Relaxed structures from a DFT study of P at the Σ9 (221)[1-10] symmetric tilt grain boundary in bcc Mo

They can include metastable forms and reference structures, such as a clean host or a free molecule. Learned potentials proposed many of the starting structures, and made any amorphous part.

A periodic cell (144 Mo and 1 P atoms), relaxed in r2SCAN with the first 21 atoms held:
145
Lattice="6.6838 6.6838 0 -6.6838 6.6838 0 0 0 25.7116" pbc="T T T"
Mo -2.228 5.874 0.525
Mo 2.228 5.874 0.525
Mo 0 12.558 0.525
Mo 0 4.36 0.55
Mo -2.228 11.044 0.55
Mo 2.228 11.044 0.55
Mo -2.228 2.847 0.97
Mo 2.228 2.847 0.97
Mo 0 9.531 0.97
Mo 0 1.44 1.784
Mo -2.228 8.124 1.784
Mo 2.228 8.124 1.784
Mo -2.228 5.255 23.908
Mo 2.228 5.255 23.908
Mo 0 11.939 23.908
Mo -4.456 6.87 24.622
Mo 0 6.87 24.622
Mo 4.456 6.87 24.622
Mo 0 1.664 24.924
Mo -2.228 8.348 24.924
Mo 2.228 8.348 24.924
Mo -4.456 6.601 2.265
Mo 0.001 6.6 2.265
Mo 4.457 6.601 2.266
Mo -2.228 5.031 2.827
Mo 2.228 5.032 2.824
Mo 0.001 11.715 2.824
Mo -0.003 3.585 3.24
Mo -2.228 10.269 3.236
Mo 2.232 10.269 3.24
Mo -4.459 8.782 3.788
Mo 0.004 8.782 3.788
Mo 4.456 8.786 3.788
Mo -2.229 7.309 4.348
Mo -0.001 0.626 4.351
Mo 2.229 7.31 4.351
Mo 4.456 5.809 4.85
Mo -4.457 5.801 4.855
Mo 0.001 5.802 4.856
Mo -2.228 4.312 5.373
Mo 2.22 4.306 5.363
Mo 0.007 10.99 5.363
Mo -0.006 2.822 5.9
Mo -2.228 9.504 5.882
Mo 2.234 9.506 5.9
Mo -4.463 8.014 6.414
Mo 0.007 8.014 6.414
Mo 4.455 8.028 6.418
Mo -2.229 6.509 6.942
Mo 2.228 6.529 6.949
Mo 0 13.213 6.949
Mo 4.457 5.053 7.428
Mo -4.462 5.036 7.482
Mo 0.007 5.035 7.483
Mo -2.228 3.544 8.008
Mo 2.22 3.544 7.973
Mo 0.008 10.228 7.973
Mo -2.228 8.732 8.429
Mo 0.001 2.065 8.515
Mo 2.227 8.749 8.514
Mo -4.467 7.232 9.046
Mo 0.011 7.232 9.046
Mo 4.455 7.257 9.044
Mo -2.228 5.725 9.55
Mo 2.226 5.779 9.573
Mo 0.002 12.462 9.573
Mo -2.227 10.995 9.942
Mo 0.018 4.292 10.168
Mo 2.211 10.975 10.166
Mo -2.229 2.806 10.61
Mo 2.21 2.769 10.574
Mo 0.015 9.451 10.574
Mo -2.229 7.919 10.903
Mo 0.008 1.387 11.039
Mo 2.221 8.073 11.04
Mo 4.457 6.529 11.733
Mo -4.481 6.395 11.83
Mo 0.027 6.397 11.827
Mo 2.328 4.946 12.076
Mo -2.226 4.986 12.077
P -2.229 10.017 12.087
Mo -0.099 11.628 12.076
Mo -0.018 0.828 13.384
Mo -2.228 2.348 13.433
Mo 2.175 2.371 13.421
Mo 2.248 7.509 13.384
Mo -2.225 7.67 13.367
Mo 0.055 9.056 13.422
Mo -0.01 3.885 13.861
Mo 2.237 10.567 13.861
Mo -2.228 10.638 14.285
Mo -2.229 5.333 14.619
Mo 2.183 5.314 14.693
Mo 0.043 11.999 14.693
Mo -4.438 6.819 15.151
Mo -0.017 6.82 15.151
Mo 4.456 6.827 15.179
Mo 0.004 1.682 15.703
Mo 2.223 8.365 15.703
Mo -2.228 8.35 15.75
Mo -2.228 3.134 16.119
Mo 2.204 3.125 16.174
Mo 0.024 9.809 16.174
Mo -4.44 4.607 16.689
Mo -0.017 4.608 16.689
Mo 4.455 4.632 16.785
Mo -2.229 6.066 17.244
Mo 2.216 6.086 17.263
Mo 0.01 12.77 17.263
Mo -4.455 7.577 17.763
Mo -0.002 7.577 17.763
Mo 4.455 7.596 17.761
Mo -0.01 2.381 18.275
Mo -2.229 9.061 18.296
Mo 2.235 9.065 18.275
Mo -2.229 3.87 18.801
Mo 2.212 3.861 18.814
Mo 0.015 10.545 18.814
Mo -4.456 5.341 19.323
Mo -0.003 5.341 19.323
Mo 4.455 5.348 19.334
Mo 0 0.151 19.858
Mo -2.228 6.831 19.858
Mo 2.227 6.836 19.858
Mo -4.459 8.31 20.379
Mo 0.003 8.31 20.379
Mo 4.455 8.313 20.382
Mo -0.006 3.118 20.892
Mo -2.229 9.804 20.893
Mo 2.233 9.802 20.893
Mo -2.229 4.591 21.404
Mo 2.226 4.59 21.408
Mo 0 11.274 21.408
Mo -4.457 6.087 21.953
Mo -0.001 6.087 21.952
Mo 4.455 6.089 21.953
Mo 0 0.877 22.461
Mo -2.229 7.56 22.461
Mo 2.226 7.56 22.461
Mo -2.228 2.356 23.028
Mo 2.227 2.356 23.025
Mo 0 9.039 23.024
Mo -0.002 3.835 23.506
Mo -2.228 10.518 23.509
Mo 2.228 10.519 23.507

A periodic cell (143 Mo and 1 P atoms), relaxed in r2SCAN with the first 21 atoms held:
144
Lattice="6.6838 6.6838 0 -6.6838 6.6838 0 0 0 25.7116" pbc="T T T"
Mo -2.228 5.874 0.525
Mo 2.228 5.874 0.525
Mo 0 12.558 0.525
Mo 0 4.36 0.55
Mo -2.228 11.044 0.55
Mo 2.228 11.044 0.55
Mo -2.228 2.847 0.97
Mo 2.228 2.847 0.97
Mo 0 9.531 0.97
Mo 0 1.44 1.784
Mo -2.228 8.124 1.784
Mo 2.228 8.124 1.784
Mo -2.228 5.255 23.908
Mo 2.228 5.255 23.908
Mo 0 11.939 23.908
Mo -4.456 6.87 24.622
Mo 0 6.87 24.622
Mo 4.456 6.87 24.622
Mo 0 1.664 24.924
Mo -2.228 8.348 24.924
Mo 2.228 8.348 24.924
Mo -4.455 6.612 2.286
Mo 0.001 6.612 2.285
Mo 4.456 6.612 2.286
Mo -2.228 5.049 2.844
Mo 2.228 5.049 2.843
Mo 0.001 11.734 2.844
Mo -0.001 3.6 3.257
Mo -2.226 10.284 3.256
Mo 2.228 10.284 3.257
Mo -4.456 8.803 3.812
Mo 0 8.804 3.814
Mo 4.457 8.803 3.814
Mo 0 0.65 4.377
Mo -2.228 7.334 4.376
Mo 2.227 7.337 4.378
Mo -4.456 5.834 4.889
Mo 0.001 5.832 4.886
Mo 4.455 5.832 4.886
Mo -2.231 4.342 5.402
Mo 2.228 4.341 5.4
Mo 0.001 11.025 5.402
Mo -0.001 2.858 5.93
Mo -2.228 9.541 5.93
Mo 2.228 9.54 5.933
Mo -4.457 8.06 6.454
Mo -0.002 8.059 6.455
Mo 4.457 8.059 6.455
Mo -2.221 6.568 6.992
Mo 2.228 6.568 6.992
Mo -0.006 13.252 6.992
Mo -4.456 5.09 7.521
Mo 0.002 5.086 7.512
Mo 4.455 5.086 7.512
Mo -2.23 3.592 8.034
Mo 2.228 3.591 8.031
Mo 0.002 10.276 8.034
Mo -0.002 2.119 8.551
Mo -2.227 8.803 8.551
Mo 2.228 8.807 8.553
Mo -4.456 7.297 9.093
Mo 0.018 7.309 9.106
Mo 4.438 7.31 9.106
Mo -2.219 5.826 9.61
Mo 2.227 5.838 9.599
Mo -0.01 12.51 9.61
Mo 0.011 4.351 10.169
Mo -2.24 11.036 10.169
Mo 2.228 11.027 10.173
Mo -2.24 2.857 10.664
Mo 2.228 2.867 10.662
Mo 0.009 9.541 10.664
Mo 0.004 1.447 11.061
Mo -2.23 8.129 11.061
Mo 2.23 8.1 11.159
Mo -4.456 6.495 11.774
Mo 0.023 6.52 11.794
Mo 4.431 6.519 11.795
Mo -2.209 5.034 12.08
Mo 2.227 5.079 12.089
Mo -0.019 11.717 12.079
Mo -0.003 0.793 13.38
Mo -2.278 2.3 13.414
Mo 2.228 2.319 13.402
P 2.225 7.345 13.386
Mo -2.225 7.477 13.379
Mo 0.052 8.984 13.415
Mo -0.05 3.798 13.787
Mo -2.183 10.482 13.785
Mo 2.227 10.519 13.82
Mo -2.24 5.225 14.643
Mo 2.228 5.23 14.645
Mo 0.008 11.909 14.643
Mo -4.457 6.728 15.116
Mo 0.026 6.733 15.072
Mo 4.428 6.734 15.073
Mo 2.227 8.287 15.611
Mo -0.001 1.616 15.687
Mo -2.23 8.301 15.687
Mo 2.227 3.049 16.1
Mo -2.238 3.056 16.092
Mo 0.008 9.74 16.092
Mo -0.002 4.543 16.642
Mo 4.455 4.543 16.642
Mo -4.457 4.529 16.653
Mo -2.217 6.019 17.203
Mo 2.225 6.018 17.213
Mo -0.015 12.703 17.203
Mo -4.457 7.508 17.72
Mo 0.011 7.52 17.703
Mo 4.442 7.52 17.703
Mo -0.003 2.331 18.231
Mo -2.229 9.015 18.231
Mo 2.226 9.006 18.234
Mo -2.23 3.81 18.762
Mo 2.227 3.809 18.762
Mo -0.001 10.494 18.763
Mo -4.457 5.295 19.28
Mo 0 5.297 19.285
Mo 4.452 5.298 19.284
Mo -0.008 0.105 19.82
Mo -2.223 6.789 19.82
Mo 2.227 6.788 19.818
Mo -4.456 8.273 20.345
Mo -0.001 8.273 20.342
Mo 4.456 8.274 20.342
Mo -0.001 3.084 20.862
Mo -2.229 9.768 20.862
Mo 2.226 9.769 20.863
Mo -2.23 4.563 21.381
Mo 2.227 4.562 21.381
Mo 0.001 11.246 21.381
Mo -4.457 6.064 21.926
Mo 0 6.061 21.93
Mo 4.454 6.061 21.93
Mo -0.002 0.857 22.442
Mo -2.228 7.54 22.442
Mo 2.227 7.541 22.439
Mo -2.228 2.337 23.007
Mo 2.227 2.338 23.007
Mo -0.001 9.021 23.007
Mo -0.002 3.826 23.49
Mo -2.229 10.51 23.489
Mo 2.227 10.508 23.488

A periodic cell (143 Mo and 1 P atoms), relaxed in r2SCAN with the first 21 atoms held:
144
Lattice="6.6838 6.6838 0 -6.6838 6.6838 0 0 0 25.7116" pbc="T T T"
Mo -2.228 5.874 0.525
Mo 2.228 5.874 0.525
Mo 0 12.558 0.525
Mo 0 4.36 0.55
Mo -2.228 11.044 0.55
Mo 2.228 11.044 0.55
Mo -2.228 2.847 0.97
Mo 2.228 2.847 0.97
Mo 0 9.531 0.97
Mo 0 1.44 1.784
Mo -2.228 8.124 1.784
Mo 2.228 8.124 1.784
Mo -2.228 5.255 23.908
Mo 2.228 5.255 23.908
Mo 0 11.939 23.908
Mo -4.456 6.87 24.622
Mo 0 6.87 24.622
Mo 4.456 6.87 24.622
Mo 0 1.664 24.924
Mo -2.228 8.348 24.924
Mo 2.228 8.348 24.924
Mo -4.455 6.598 2.285
Mo 0.001 6.595 2.278
Mo 4.457 6.595 2.28
Mo -2.231 5.025 2.842
Mo 2.228 5.022 2.839
Mo 0.003 11.709 2.842
Mo -0.002 3.576 3.261
Mo -2.225 10.259 3.26
Mo 2.227 10.261 3.256
Mo -4.455 8.769 3.815
Mo -0.001 8.768 3.818
Mo 4.458 8.768 3.818
Mo -0.003 0.61 4.377
Mo -2.224 7.293 4.377
Mo 2.227 7.291 4.371
Mo -4.455 5.791 4.896
Mo -0.002 5.784 4.887
Mo 4.459 5.784 4.887
Mo -2.233 4.294 5.4
Mo 2.228 4.283 5.397
Mo 0.004 10.978 5.4
Mo 0.002 2.802 5.938
Mo -2.228 9.485 5.938
Mo 2.229 9.491 5.918
Mo -4.456 7.99 6.457
Mo 0.005 8.001 6.451
Mo 4.451 8 6.451
Mo -2.215 6.499 7.008
Mo 2.228 6.485 6.966
Mo -0.012 13.184 7.008
Mo -4.454 5.012 7.523
Mo -0.011 5.008 7.512
Mo 4.469 5.008 7.512
Mo -2.232 3.511 8.047
Mo 2.229 3.5 8.033
Mo 0.005 10.195 8.047
Mo -0.018 2.039 8.541
Mo -2.21 8.723 8.541
Mo 2.229 8.737 8.491
Mo -4.455 7.219 9.118
Mo 0.023 7.19 9.125
Mo 4.433 7.19 9.124
Mo -2.229 5.743 9.625
Mo 2.229 5.684 9.56
Mo 0.003 12.426 9.625
Mo -0.037 4.224 10.197
Mo -2.187 10.908 10.197
Mo 2.228 10.986 10.192
Mo 2.228 2.744 10.625
Mo -2.337 2.73 10.693
P 2.229 7.812 10.716
Mo 0.108 9.414 10.693
Mo -0.042 1.372 11.029
Mo -2.184 8.057 11.029
Mo -4.453 6.415 11.889
Mo 0.057 6.414 11.876
Mo 4.405 6.412 11.877
Mo 2.231 4.91 12.044
Mo -2.214 4.961 12.103
Mo -0.01 11.645 12.104
Mo 2.233 7.789 13.055
Mo 0.002 0.879 13.36
Mo 2.232 2.414 13.431
Mo -2.22 7.562 13.36
Mo -2.183 2.443 13.489
Mo -0.038 9.127 13.489
Mo 0.015 3.931 13.853
Mo -2.239 10.614 13.852
Mo 2.232 10.649 13.856
Mo 2.23 5.444 14.523
Mo -2.225 5.361 14.648
Mo 0.001 12.045 14.648
Mo -4.452 6.849 15.148
Mo 0.031 6.868 15.095
Mo 4.431 6.868 15.094
Mo 2.231 8.393 15.604
Mo 0.014 1.712 15.693
Mo -2.238 8.395 15.692
Mo -2.227 3.164 16.101
Mo 2.231 3.178 16.085
Mo 0.004 9.848 16.101
Mo 0.021 4.651 16.641
Mo 4.439 4.651 16.641
Mo -4.454 4.636 16.667
Mo -2.217 6.111 17.218
Mo 2.23 6.119 17.174
Mo -0.008 12.795 17.218
Mo -4.454 7.604 17.737
Mo 0.008 7.609 17.713
Mo 4.452 7.609 17.713
Mo 0.003 2.413 18.24
Mo -2.228 9.098 18.24
Mo 2.23 9.083 18.219
Mo -2.223 3.887 18.769
Mo 2.23 3.893 18.765
Mo -0.002 10.571 18.768
Mo -4.455 5.365 19.29
Mo 0.008 5.369 19.283
Mo 4.45 5.37 19.282
Mo -0.002 0.17 19.826
Mo -2.223 6.854 19.827
Mo 2.229 6.854 19.817
Mo 0.004 8.329 20.345
Mo 4.455 8.329 20.345
Mo -4.454 8.33 20.352
Mo 0.002 3.135 20.866
Mo -2.227 9.819 20.866
Mo 2.228 9.818 20.864
Mo -2.226 4.606 21.381
Mo 2.228 4.607 21.379
Mo -0.001 11.289 21.38
Mo -4.456 6.097 21.932
Mo 0.002 6.097 21.932
Mo 4.455 6.098 21.931
Mo -0.001 0.886 22.445
Mo -2.227 7.57 22.446
Mo 2.228 7.57 22.442
Mo -2.228 2.361 23.006
Mo 2.228 2.36 23.007
Mo 0.001 9.046 23.007
Mo 0 3.841 23.489
Mo -2.228 10.524 23.49
Mo 2.228 10.523 23.489

A periodic cell (144 Mo and 1 P atoms), relaxed in r2SCAN with the first 21 atoms held:
145
Lattice="6.6838 6.6838 0 -6.6838 6.6838 0 0 0 25.7116" pbc="T T T"
Mo -2.228 5.874 0.525
Mo 2.228 5.874 0.525
Mo 0 12.558 0.525
Mo 0 4.36 0.55
Mo -2.228 11.044 0.55
Mo 2.228 11.044 0.55
Mo -2.228 2.847 0.97
Mo 2.228 2.847 0.97
Mo 0 9.531 0.97
Mo 0 1.44 1.784
Mo -2.228 8.124 1.784
Mo 2.228 8.124 1.784
Mo -2.228 5.255 23.908
Mo 2.228 5.255 23.908
Mo 0 11.939 23.908
Mo -4.456 6.87 24.622
Mo 0 6.87 24.622
Mo 4.456 6.87 24.622
Mo 0 1.664 24.924
Mo -2.228 8.348 24.924
Mo 2.228 8.348 24.924
Mo -4.457 6.629 2.264
Mo -0.001 6.629 2.262
Mo 4.456 6.628 2.265
Mo -2.227 5.069 2.832
Mo 2.226 5.069 2.832
Mo -0.001 11.752 2.831
Mo -0.001 3.622 3.231
Mo -2.227 10.308 3.234
Mo 2.227 10.308 3.233
Mo -4.454 8.833 3.789
Mo 0 8.834 3.784
Mo 4.453 8.833 3.789
Mo -0.001 0.684 4.348
Mo -2.23 7.369 4.346
Mo 2.229 7.369 4.347
Mo -4.456 5.869 4.852
Mo -0.001 5.874 4.852
Mo 4.455 5.869 4.853
Mo -2.231 4.383 5.365
Mo 2.228 4.382 5.365
Mo -0.001 11.069 5.37
Mo -0.001 2.904 5.888
Mo -2.221 9.589 5.895
Mo 2.219 9.589 5.895
Mo -4.456 8.108 6.413
Mo -0.002 8.112 6.41
Mo 4.453 8.108 6.414
Mo -2.232 6.628 6.94
Mo 2.23 6.628 6.941
Mo -0.001 13.306 6.94
Mo -4.452 5.141 7.469
Mo 0 5.149 7.455
Mo 4.452 5.14 7.468
Mo -2.24 3.654 7.97
Mo 2.237 3.654 7.97
Mo -0.001 10.351 7.99
Mo -0.002 2.18 8.49
Mo -2.218 8.866 8.505
Mo 2.216 8.867 8.506
Mo -4.465 7.381 9.035
Mo -0.001 7.401 9.036
Mo 4.463 7.381 9.035
Mo -2.237 5.907 9.546
Mo 2.235 5.909 9.546
Mo -0.001 12.563 9.551
Mo -0.001 4.455 9.982
Mo -2.218 11.102 10.106
Mo 2.215 11.101 10.106
Mo -2.258 2.94 10.589
Mo 2.255 2.941 10.588
Mo -0.002 9.633 10.643
Mo 0 1.496 11.034
Mo -2.254 8.214 11.057
Mo 2.253 8.214 11.057
Mo -4.481 6.613 11.684
Mo 4.478 6.615 11.684
Mo -0.001 6.657 11.659
Mo -2.284 5.147 12.043
Mo 2.281 5.146 12.043
Mo -0.001 11.824 12.064
Mo -0.002 3.807 12.446
Mo -0.002 0.842 13.421
Mo -2.235 2.282 13.414
Mo 2.232 2.284 13.414
Mo -2.198 7.444 13.376
Mo 2.197 7.441 13.377
Mo 0.001 8.998 13.385
Mo -2.245 10.472 13.805
Mo 2.242 10.473 13.807
Mo -0.001 11.851 14.649
P -0.004 3.553 14.707
Mo -2.135 5.12 14.689
Mo 2.135 5.117 14.69
Mo -4.411 6.648 15.098
Mo 4.409 6.648 15.099
Mo 0 6.734 15.147
Mo -2.217 8.248 15.709
Mo 2.215 8.249 15.709
Mo -0.001 1.453 15.833
Mo -0.001 9.704 16.119
Mo -2.255 2.971 16.177
Mo 2.255 2.972 16.176
Mo -4.448 4.495 16.66
Mo 4.446 4.494 16.66
Mo -0.001 4.515 16.854
Mo -2.235 5.974 17.245
Mo 2.233 5.974 17.245
Mo -0.001 12.619 17.243
Mo -4.44 7.457 17.761
Mo -0.001 7.479 17.763
Mo 4.437 7.457 17.762
Mo -0.001 2.265 18.341
Mo -2.226 8.969 18.262
Mo 2.223 8.97 18.262
Mo -2.239 3.771 18.82
Mo 2.238 3.771 18.82
Mo -0.001 10.452 18.788
Mo -4.459 5.258 19.311
Mo 4.456 5.258 19.311
Mo -0.001 5.276 19.361
Mo -0.001 0.06 19.859
Mo -2.228 6.761 19.859
Mo 2.226 6.76 19.859
Mo -4.448 8.241 20.378
Mo 4.447 8.24 20.378
Mo 0 8.252 20.374
Mo -0.001 3.056 20.904
Mo -2.226 9.743 20.891
Mo 2.224 9.742 20.891
Mo -2.234 4.536 21.411
Mo 2.232 4.537 21.412
Mo -0.001 11.223 21.404
Mo -4.457 6.044 21.951
Mo -0.001 6.049 21.959
Mo 4.456 6.045 21.951
Mo -0.001 0.841 22.457
Mo -2.227 7.528 22.457
Mo 2.225 7.529 22.457
Mo -2.23 2.33 23.032
Mo 2.229 2.329 23.032
Mo -0.001 9.017 23.03
Mo -0.001 3.816 23.511
Mo -2.227 10.502 23.507
Mo 2.225 10.502 23.507

A periodic cell (144 Mo and 1 P atoms), relaxed in r2SCAN with the first 21 atoms held:
145
Lattice="6.6838 6.6838 0 -6.6838 6.6838 0 0 0 25.7116" pbc="T T T"
Mo -2.228 5.874 0.525
Mo 2.228 5.874 0.525
Mo 0 12.558 0.525
Mo 0 4.36 0.55
Mo -2.228 11.044 0.55
Mo 2.228 11.044 0.55
Mo -2.228 2.847 0.97
Mo 2.228 2.847 0.97
Mo 0 9.531 0.97
Mo 0 1.44 1.784
Mo -2.228 8.124 1.784
Mo 2.228 8.124 1.784
Mo -2.228 5.255 23.908
Mo 2.228 5.255 23.908
Mo 0 11.939 23.908
Mo -4.456 6.87 24.622
Mo 0 6.87 24.622
Mo 4.456 6.87 24.622
Mo 0 1.664 24.924
Mo -2.228 8.348 24.924
Mo 2.228 8.348 24.924
Mo -4.455 6.626 2.263
Mo -0.001 6.624 2.263
Mo 4.456 6.621 2.263
Mo -2.228 5.063 2.83
Mo 2.226 5.061 2.828
Mo 0.002 11.745 2.829
Mo 0 3.618 3.234
Mo -2.227 10.299 3.232
Mo 2.228 10.302 3.234
Mo -4.455 8.825 3.789
Mo 0 8.825 3.789
Mo 4.456 8.828 3.782
Mo 0.004 0.674 4.343
Mo -2.228 7.359 4.35
Mo 2.223 7.358 4.342
Mo 4.456 5.858 4.845
Mo -4.451 5.859 4.854
Mo -0.006 5.859 4.854
Mo -2.228 4.376 5.368
Mo 2.225 4.369 5.369
Mo 0.002 11.053 5.368
Mo 0.002 2.894 5.893
Mo -2.228 9.57 5.896
Mo 2.226 9.579 5.894
Mo -4.452 8.092 6.415
Mo -0.005 8.093 6.416
Mo 4.455 8.103 6.382
Mo 2.213 6.604 6.93
Mo 0.015 13.288 6.93
Mo -2.228 6.615 6.956
Mo -4.45 5.131 7.474
Mo -0.005 5.132 7.475
Mo 4.456 5.115 7.455
Mo 2.223 3.631 7.979
Mo -2.228 3.666 7.983
Mo 0.005 10.315 7.979
Mo 0.011 2.178 8.495
Mo -2.228 8.835 8.515
Mo 2.216 8.861 8.494
Mo 4.456 7.412 8.886
Mo -4.457 7.345 9.058
Mo 0.001 7.345 9.059
Mo 2.222 5.875 9.531
Mo 0.006 12.558 9.531
Mo -2.229 5.889 9.584
Mo -2.228 11.065 10.019
Mo 0.022 4.408 10.141
Mo 2.205 11.093 10.14
Mo 2.242 2.897 10.623
Mo -2.23 2.971 10.59
Mo -0.015 9.58 10.624
Mo 0.023 1.517 11.03
Mo 2.207 8.201 11.029
Mo -2.227 8.163 11.07
Mo 4.457 6.802 11.293
Mo -4.498 6.522 11.739
Mo 0.043 6.52 11.74
Mo 2.279 5.028 12.045
Mo -0.051 11.713 12.046
Mo -2.229 5.078 12.072
P 4.456 5.765 13.291
Mo -0.12 0.733 13.367
Mo 2.172 2.227 13.411
Mo -2.228 2.338 13.396
Mo -2.228 7.397 13.392
Mo 2.348 7.416 13.366
Mo 0.055 8.911 13.412
Mo -0.008 3.785 13.841
Mo 2.232 10.466 13.846
Mo -2.228 10.235 14.034
Mo -2.228 5.162 14.685
Mo 2.215 5.164 14.697
Mo 0.014 11.846 14.697
Mo -4.482 6.7 15.133
Mo 0.025 6.701 15.134
Mo 4.456 6.786 15.392
Mo -0.002 1.599 15.703
Mo -2.228 8.201 15.743
Mo 2.229 8.283 15.702
Mo -2.228 3.045 16.157
Mo 2.217 3.009 16.151
Mo 0.01 9.693 16.152
Mo -4.459 4.519 16.686
Mo 0.004 4.519 16.686
Mo 4.456 4.477 16.751
Mo -2.229 5.992 17.249
Mo 2.221 5.989 17.272
Mo 0.005 12.673 17.273
Mo -4.469 7.488 17.757
Mo 0.013 7.488 17.757
Mo 4.455 7.522 17.839
Mo 0.001 2.314 18.282
Mo -2.229 8.975 18.285
Mo 2.224 8.998 18.283
Mo -2.228 3.805 18.805
Mo 2.222 3.787 18.807
Mo 0.005 10.471 18.807
Mo -4.453 5.28 19.326
Mo -0.004 5.279 19.325
Mo 4.455 5.276 19.34
Mo 0.005 0.088 19.867
Mo -2.228 6.779 19.856
Mo 2.221 6.771 19.867
Mo -4.456 8.257 20.379
Mo 0 8.257 20.379
Mo 4.456 8.264 20.391
Mo -0.001 3.075 20.893
Mo -2.229 9.756 20.894
Mo 2.228 9.758 20.893
Mo 2.226 4.549 21.41
Mo -2.229 4.553 21.41
Mo 0.001 11.233 21.41
Mo -4.454 6.055 21.954
Mo -0.004 6.055 21.954
Mo 4.455 6.054 21.958
Mo 0.001 0.851 22.463
Mo -2.229 7.536 22.46
Mo 2.225 7.535 22.463
Mo -2.229 2.338 23.029
Mo 2.227 2.336 23.028
Mo -0.001 9.02 23.028
Mo -0.001 3.822 23.509
Mo -2.229 10.504 23.509
Mo 2.227 10.505 23.51

A periodic cell (143 Mo and 1 P atoms), relaxed in r2SCAN with the first 21 atoms held:
144
Lattice="6.6838 6.6838 0 -6.6838 6.6838 0 0 0 25.7116" pbc="T T T"
Mo -2.228 5.874 0.525
Mo 2.228 5.874 0.525
Mo 0 12.558 0.525
Mo 0 4.36 0.55
Mo -2.228 11.044 0.55
Mo 2.228 11.044 0.55
Mo -2.228 2.847 0.97
Mo 2.228 2.847 0.97
Mo 0 9.531 0.97
Mo 0 1.44 1.784
Mo -2.228 8.124 1.784
Mo 2.228 8.124 1.784
Mo -2.228 5.255 23.908
Mo 2.228 5.255 23.908
Mo 0 11.939 23.908
Mo -4.456 6.87 24.622
Mo 0 6.87 24.622
Mo 4.456 6.87 24.622
Mo 0 1.664 24.924
Mo -2.228 8.348 24.924
Mo 2.228 8.348 24.924
Mo -4.456 6.613 2.283
Mo 0 6.615 2.284
Mo 4.456 6.615 2.283
Mo -2.229 5.053 2.845
Mo 2.228 5.054 2.845
Mo 0.001 11.736 2.846
Mo 0.001 3.605 3.256
Mo -2.226 10.287 3.254
Mo 2.227 10.286 3.255
Mo -4.456 8.809 3.813
Mo -0.001 8.807 3.814
Mo 4.457 8.808 3.814
Mo 0 0.659 4.37
Mo -2.232 7.339 4.375
Mo 2.229 7.338 4.375
Mo -4.459 5.839 4.891
Mo -0.001 5.837 4.887
Mo 4.459 5.839 4.889
Mo -2.234 4.344 5.402
Mo 2.233 4.345 5.402
Mo -0.001 11.031 5.403
Mo -0.001 2.863 5.933
Mo -2.229 9.546 5.934
Mo 2.228 9.545 5.934
Mo -0.002 8.062 6.449
Mo -4.459 8.065 6.456
Mo 4.456 8.065 6.456
Mo -2.235 6.573 6.993
Mo 2.234 6.572 6.992
Mo -0.001 13.256 7.002
Mo -4.468 5.092 7.527
Mo 0 5.089 7.51
Mo 4.468 5.093 7.528
Mo -2.244 3.604 8.043
Mo 2.242 3.603 8.043
Mo -0.001 10.284 8.024
Mo -0.001 2.13 8.542
Mo -2.226 8.802 8.544
Mo 2.225 8.802 8.544
Mo -4.469 7.312 9.108
Mo 0 7.283 9.069
Mo 4.467 7.312 9.107
Mo -2.244 5.83 9.608
Mo 2.242 5.829 9.609
Mo 0 12.54 9.637
Mo -0.001 4.358 10.182
Mo -2.201 11.038 10.195
Mo 2.197 11.036 10.195
Mo -0.002 9.538 10.629
Mo -2.255 2.881 10.659
Mo 2.253 2.879 10.661
Mo -0.001 1.55 11.041
Mo -2.232 8.122 11.054
Mo 2.234 8.123 11.054
Mo 0 6.525 11.737
Mo -4.492 6.469 11.833
Mo 4.491 6.473 11.831
P -0.003 11.567 12.046
Mo -2.24 5.041 12.097
Mo 2.239 5.041 12.098
Mo 0 0.736 13.278
Mo 0.001 9.023 13.336
Mo -2.219 2.304 13.402
Mo 2.217 2.304 13.402
Mo -2.22 7.463 13.379
Mo 2.219 7.462 13.378
Mo -0.001 3.793 13.779
Mo -2.296 10.483 13.805
Mo 2.297 10.481 13.806
Mo 0 11.866 14.518
Mo -2.211 5.212 14.657
Mo 2.211 5.211 14.658
Mo -4.445 6.716 15.097
Mo 4.445 6.717 15.097
Mo -0.001 6.751 15.119
Mo -0.001 1.593 15.624
Mo -2.22 8.298 15.688
Mo 2.219 8.298 15.688
Mo -2.224 3.044 16.088
Mo 2.223 3.043 16.089
Mo 0 9.761 16.082
Mo -4.474 4.545 16.629
Mo 4.473 4.545 16.63
Mo 0.001 4.523 16.653
Mo -2.229 6.009 17.214
Mo 2.227 6.01 17.213
Mo -0.001 12.712 17.193
Mo -4.462 7.513 17.709
Mo 0 7.511 17.721
Mo 4.46 7.514 17.709
Mo -0.002 2.32 18.23
Mo -2.228 9.01 18.234
Mo 2.225 9.011 18.235
Mo -2.233 3.808 18.76
Mo 2.232 3.808 18.76
Mo 0 10.492 18.758
Mo -4.462 5.297 19.283
Mo -0.001 5.291 19.287
Mo 4.459 5.296 19.283
Mo -0.001 0.099 19.818
Mo -2.231 6.786 19.821
Mo 2.231 6.787 19.822
Mo -4.455 8.27 20.345
Mo 0 8.271 20.345
Mo 4.455 8.271 20.344
Mo 0 3.08 20.855
Mo -2.228 9.766 20.86
Mo 2.226 9.767 20.859
Mo -2.229 4.558 21.383
Mo 2.228 4.558 21.383
Mo -0.001 11.246 21.381
Mo -4.457 6.06 21.927
Mo -0.001 6.058 21.927
Mo 4.455 6.059 21.927
Mo -0.001 0.857 22.442
Mo -2.229 7.538 22.442
Mo 2.227 7.538 22.441
Mo -2.228 2.336 23.002
Mo 2.226 2.336 23.003
Mo 0 9.019 23.003
Mo -0.001 3.823 23.49
Mo -2.229 10.508 23.489
Mo 2.227 10.508 23.489
